Relaxed surfaces of In3GeSbAs2Sn (R3m)

Miller indices refer to the conventional cell with roughly a = 4.4 Å, c = 43.3 Å. A slab's termination, or an adsorbate's site, needn't be the most stable one. Unless it was free, the lattice is the bulk crystal's, which may come from another functional.

A (11-20) slab (10 As, 5 Ge, 15 In, 5 Sb and 5 Sn atoms), relaxed in r2SCAN:
40
Lattice="7.6206 0 0 2.5402 14.4312 0 0 0 23.1395" pbc="T T F"
Sb 7.505 13.342 6.638
Ge 7.491 2.873 6.854
As 5.04 9.658 7.021
As 2.499 6.119 7.064
In 7.312 0.24 7.443
In 4.818 7.174 7.742
In 7.359 10.728 7.675
Sn 2.265 3.611 7.756
Sb 3.882 13.284 9.245
In 6.513 14.256 9.165
Sn 6.535 3.409 9.338
In 1.375 6.938 9.348
In 3.926 10.456 9.311
Ge 4.006 2.494 9.385
As 6.477 6.066 9.441
As 9.007 9.589 9.401
Ge 7.73 2.549 11.57
Sn 2.659 3.39 11.57
As 2.634 6.072 11.57
In 5.166 6.976 11.57
As 5.145 9.629 11.57
In 7.708 10.448 11.57
Sb 7.68 13.281 11.57
In 2.679 14.311 11.57
As 6.477 6.066 13.698
As 9.007 9.589 13.739
Ge 4.006 2.494 13.755
Sn 6.535 3.409 13.801
In 1.375 6.938 13.791
In 3.926 10.456 13.828
Sb 3.882 13.284 13.895
In 6.513 14.256 13.974
Sn 2.265 3.611 15.383
In 4.818 7.174 15.397
In 7.359 10.728 15.464
In 7.312 0.24 15.696
As 2.499 6.119 16.075
As 5.04 9.658 16.118
Ge 7.491 2.873 16.285
Sb 7.505 13.342 16.501

A (1 0 -1 16) slab (10 As, 5 Ge, 15 In, 5 Sb and 5 Sn atoms), relaxed in r2SCAN with the first 8 atoms held:
40
Lattice="4.3997 0 0 0 24.9243 0 0 0 23.4258" pbc="T T F"
In 0 6.215 11.582
Ge 2.2 10.855 11.628
Sn 0 12.377 11.68
As 2.2 17.024 11.717
Sb 2.2 4.536 11.752
In 0 18.554 11.755
As 2.2 23.189 11.81
In 0 24.722 11.844
Ge 2.2 4.493 6.898
Sb 2.2 22.687 6.905
As 2.2 10.709 7.182
As 2.2 16.944 7.218
Sn 0 5.77 7.72
In 0 24.192 7.692
In 0 11.974 7.887
In 0 18.201 7.952
In 2.2 3.164 9.26
Ge 0 7.783 9.415
Sb 0 1.387 9.485
Sn 2.2 9.286 9.461
As 0 14.013 9.541
In 2.2 15.533 9.469
In 2.2 21.693 9.574
As 0 20.17 9.68
Ge 0 13.984 13.811
Sb 0 7.776 13.948
Sn 2.2 15.496 13.899
As 0 20.116 13.921
As 0 1.37 13.997
In 2.2 9.536 13.993
In 2.2 21.66 14.003
In 2.2 2.905 14.1
Sn 0 18.062 15.539
In 0 24.244 15.619
In 0 5.545 15.657
In 0 12.167 15.708
Ge 2.2 16.773 16.323
As 2.2 22.959 16.317
As 2.2 4.265 16.38
Sb 2.2 10.733 16.597

A (01-12) slab (12 As, 6 Ge, 18 In, 6 Sb and 6 Sn atoms), relaxed in r2SCAN with the first 16 atoms held:
48
Lattice="8.7995 0 0 0 14.653 0 0 0 24.1988" pbc="T T F"
In 2.2 5.799 10.923
In 6.6 5.799 10.923
In 0 13.334 10.959
In 4.4 13.334 10.959
Ge 0 1.291 11.419
Ge 4.4 1.291 11.419
As 2.2 8.398 11.38
As 6.6 8.398 11.38
Sn 2.2 1.897 12.815
Sn 6.6 1.897 12.815
In 0 9.025 12.78
In 4.4 9.025 12.78
As 2.2 4.517 13.276
As 6.6 4.517 13.276
Sb 0 11.8 13.269
Sb 4.4 11.8 13.269
Ge 6.594 2.438 7.342
Ge 2.2 2.496 7.325
As 4.413 9.194 7.414
As 8.781 9.185 7.404
In 0.775 6.75 7.664
In 3.626 6.757 7.66
In 2.186 14.643 7.867
In 6.608 14.592 7.963
In 6.602 9.375 8.886
In 2.192 9.573 8.914
Sn 0 2.493 9.032
Sn 4.395 2.504 9.033
Sb 2.197 12.397 9.442
Sb 6.603 12.306 9.45
As 4.42 5.116 9.571
As 8.779 5.106 9.575
In 8.756 5.094 14.715
In 4.458 4.851 14.785
In 6.579 12.499 14.857
In 2.236 12.711 14.858
As 4.373 7.565 15.017
Ge 6.383 0.463 15.135
As 8.791 7.816 15.187
Ge 2.347 0.766 15.262
Sn 8.642 1.544 15.849
In 2.315 8.913 15.991
In 6.449 8.852 16.022
Sn 4.548 1.272 16.941
As 7.916 3.815 16.928
As 5.421 3.882 17.062
Sb 2.936 11.281 17.32
Sb 5.838 11.227 17.353

A (11-23) slab (10 As, 5 Ge, 15 In, 5 Sb and 5 Sn atoms), relaxed in r2SCAN with the first 14 atoms held:
40
Lattice="7.6206 0 0 -1.2701 14.5979 0 0 0 25.0873" pbc="T T F"
Sb 3.81 12.176 10.826
In 6.35 13.274 10.994
Ge 0 1.296 11.393
Sn 2.54 2.125 11.519
As 2.54 4.755 11.92
In 5.08 5.6 12.049
As 5.08 8.209 12.447
In 0 9.059 12.577
Sb 0 11.845 13.001
In 2.54 12.943 13.169
Ge 3.81 0.964 13.568
Sn 6.35 1.793 13.694
As 6.35 4.423 14.095
In 1.27 5.268 14.224
As 2.327 5.425 7.513
Sn 1.929 2.803 7.74
As 4.889 8.939 7.986
In 4.644 6.363 8.335
Sb -0.352 12.698 8.277
In -0.431 9.93 8.806
In 2.119 13.614 9.149
Ge 3.913 1.635 9.203
Sn 6.603 2.444 9.209
As 6.361 5.023 9.813
In 1.243 5.942 9.864
As 1.266 8.561 10.3
In 3.818 9.379 10.383
As 1.275 7.902 14.585
In 3.837 8.642 14.765
Sb 3.918 11.4 15.112
In 6.427 12.648 15.473
Ge 7.232 0.665 15.937
Sn 2.336 1.813 15.921
In 4.737 5.338 15.955
Ge 4.56 0.482 16.44
As 2.348 4.384 16.461
In -0.316 8.869 16.462
In 2.222 12.581 16.934
As 4.987 7.708 16.983
Sb -0.126 11.353 17.824
